Relaxed structures: Fm-3m ZrN(100) on Cmcm CaSO4(010)

5 cells of ZrN(100) on 1 of CaSO4(010), with [031] along [100]; the film is strained by −3.7% and −4.1% in the plane and +1.3% along its normal. The learned potential PET-MAD placed the film on the substrate, for up to three pairs of terminations. DFT then relaxed up to 6 Å on each side of the interface, with the rest of the substrate held and the rest of the film rigid, and the same atoms of each slab alone.

The interface (12 Ca, 30 N, 48 O, 12 S and 30 Zr atoms), relaxed in r2SCAN+rVV10:
132
Lattice="6.9452 0 0 0 6.9712 0 0 0 46.08" pbc="T T F"
O 2.242 1.742 6.915
O 4.696 1.746 6.906
S 3.472 1.742 7.712
Ca 6.942 1.737 7.793
O 0.01 4.022 8.001
O 0 6.422 7.996
O 3.478 0.542 8.617
O 3.475 2.939 8.621
S 0.001 5.223 8.843
Ca 3.47 5.225 9.112
O 5.753 5.22 9.744
O 1.187 5.23 9.753
O 1.19 1.741 9.989
O 5.757 1.74 9.989
Ca 3.472 1.741 10.797
S 0.001 1.742 10.866
O 3.473 4.044 11.199
O 3.473 6.409 11.196
O 0.001 0.558 11.751
O 0.002 2.925 11.75
Ca 0 5.228 12.044
S 3.473 5.227 12.089
O 2.284 5.228 12.955
O 4.661 5.228 12.955
O 2.284 1.743 13.089
O 4.661 1.743 13.089
Ca 0 1.743 13.945
S 3.473 1.743 13.962
O 0 4.049 14.288
O 0 6.408 14.288
O 3.473 0.563 14.846
O 3.473 2.922 14.846
S 0 5.228 15.172
Ca 3.473 5.228 15.189
O 1.188 5.228 16.046
O 5.757 5.228 16.046
O 1.188 1.743 16.179
O 5.757 1.743 16.179
Ca 3.473 1.743 17.035
S 0 1.743 17.052
O 3.473 4.049 17.378
O 3.473 6.408 17.378
O 0 0.563 17.936
O 0 2.922 17.936
Ca 0 5.228 18.279
S 3.473 5.228 18.262
O 2.284 5.228 19.136
O 4.661 5.228 19.136
O 2.284 1.743 19.269
O 4.661 1.743 19.269
Ca 0 1.743 20.162
S 3.473 1.744 20.151
O 6.888 4.042 20.452
O 0.056 6.415 20.453
O 3.469 0.563 21.03
O 3.477 2.924 21.031
S 0 5.228 21.344
Ca 3.472 5.229 21.308
O 1.188 5.166 22.207
O 5.756 5.292 22.206
O 5.788 1.487 22.912
O 1.16 2 22.91
Ca 3.474 1.744 23.337
O 3.702 4.062 23.387
O 3.247 6.397 23.388
S 0.002 1.744 23.803
S 3.471 5.228 24.255
Ca 6.944 5.23 24.491
O 0.273 0.568 24.673
O 6.669 2.921 24.67
O 2.268 4.973 25.067
O 4.675 5.486 25.065
N 6.944 5.23 27.016
Zr 3.471 1.745 27.243
Zr 0.685 0.372 27.253
N 5.549 1.042 27.277
N 1.393 2.447 27.276
Zr 6.258 3.118 27.254
N 4.165 3.824 27.336
Zr 2.087 4.541 27.32
Zr 4.855 5.92 27.32
N 2.778 6.636 27.335
N 3.471 1.745 29.503
Zr 6.944 5.23 29.495
N 0.696 0.352 29.573
Zr 5.557 1.045 29.6
Zr 1.385 2.444 29.6
N 6.246 3.138 29.573
Zr 4.173 3.829 29.612
N 2.087 4.529 29.605
N 4.855 5.931 29.605
Zr 2.769 6.631 29.612
Zr 0.693 0.35 31.932
N 5.555 1.048 31.932
Zr 3.471 1.745 31.932
N 1.387 2.442 31.932
Zr 6.249 3.139 31.932
N 4.165 3.836 31.932
Zr 2.082 4.533 31.932
N 6.944 5.23 31.932
Zr 4.86 5.927 31.932
N 2.776 6.624 31.932
N 0.693 0.35 34.252
Zr 5.555 1.048 34.252
N 3.471 1.745 34.252
Zr 1.387 2.442 34.252
N 6.249 3.139 34.252
Zr 4.165 3.836 34.252
N 2.082 4.533 34.252
Zr 6.944 5.23 34.252
N 4.86 5.927 34.252
Zr 2.776 6.624 34.252
Zr 0.691 0.349 36.553
N 5.554 1.046 36.591
Zr 3.469 1.743 36.553
N 1.387 2.441 36.591
Zr 6.247 3.137 36.553
N 4.165 3.835 36.591
Zr 2.08 4.532 36.553
N 6.943 5.229 36.591
Zr 4.858 5.926 36.553
N 2.776 6.623 36.591
Zr 5.554 1.048 38.775
Zr 1.387 2.442 38.775
Zr 4.165 3.837 38.775
Zr 6.943 5.231 38.775
Zr 2.776 6.625 38.775
N 0.693 0.352 39.015
N 3.471 1.746 39.015
N 6.249 3.14 39.015
N 2.082 4.534 39.015
N 4.86 5.929 39.015

The strained slab of Fm-3m ZrN(100) alone (30 N and 30 Zr atoms), relaxed in r2SCAN+rVV10:
60
Lattice="6.9452 0 0 0 6.9712 0 0 0 25.6" pbc="T T F"
N 5.549 1.056 6.918
N 1.382 2.45 6.918
N 4.16 3.845 6.918
N 6.938 5.239 6.918
N 2.771 6.633 6.918
Zr 0.687 0.359 7.077
Zr 3.465 1.753 7.077
Zr 6.243 3.148 7.077
Zr 2.076 4.542 7.077
Zr 4.854 5.936 7.077
N 0.687 0.359 9.305
Zr 5.549 1.056 9.311
N 3.465 1.753 9.305
Zr 1.381 2.45 9.311
N 6.243 3.147 9.305
Zr 4.16 3.845 9.31
N 2.076 4.542 9.305
Zr 6.938 5.239 9.31
N 4.854 5.936 9.305
Zr 2.771 6.633 9.311
Zr 0.687 0.359 11.64
N 5.548 1.056 11.64
Zr 3.465 1.753 11.64
N 1.381 2.45 11.64
Zr 6.243 3.147 11.64
N 4.159 3.844 11.64
Zr 2.076 4.542 11.64
N 6.938 5.239 11.64
Zr 4.854 5.936 11.64
N 2.77 6.633 11.64
N 0.687 0.359 13.96
Zr 5.548 1.056 13.96
N 3.465 1.753 13.96
Zr 1.381 2.45 13.96
N 6.243 3.147 13.96
Zr 4.159 3.844 13.96
N 2.076 4.542 13.96
Zr 6.938 5.239 13.96
N 4.854 5.936 13.96
Zr 2.77 6.633 13.96
Zr 0.685 0.357 16.261
N 5.548 1.055 16.299
Zr 3.463 1.751 16.261
N 1.381 2.449 16.299
Zr 6.241 3.146 16.261
N 4.159 3.843 16.299
Zr 2.074 4.54 16.261
N 6.937 5.237 16.299
Zr 4.852 5.934 16.261
N 2.77 6.632 16.299
Zr 5.548 1.056 18.483
Zr 1.381 2.451 18.483
Zr 4.159 3.845 18.483
Zr 6.937 5.239 18.483
Zr 2.77 6.633 18.483
N 0.687 0.36 18.723
N 3.465 1.754 18.723
N 6.243 3.148 18.723
N 2.076 4.543 18.723
N 4.854 5.937 18.723
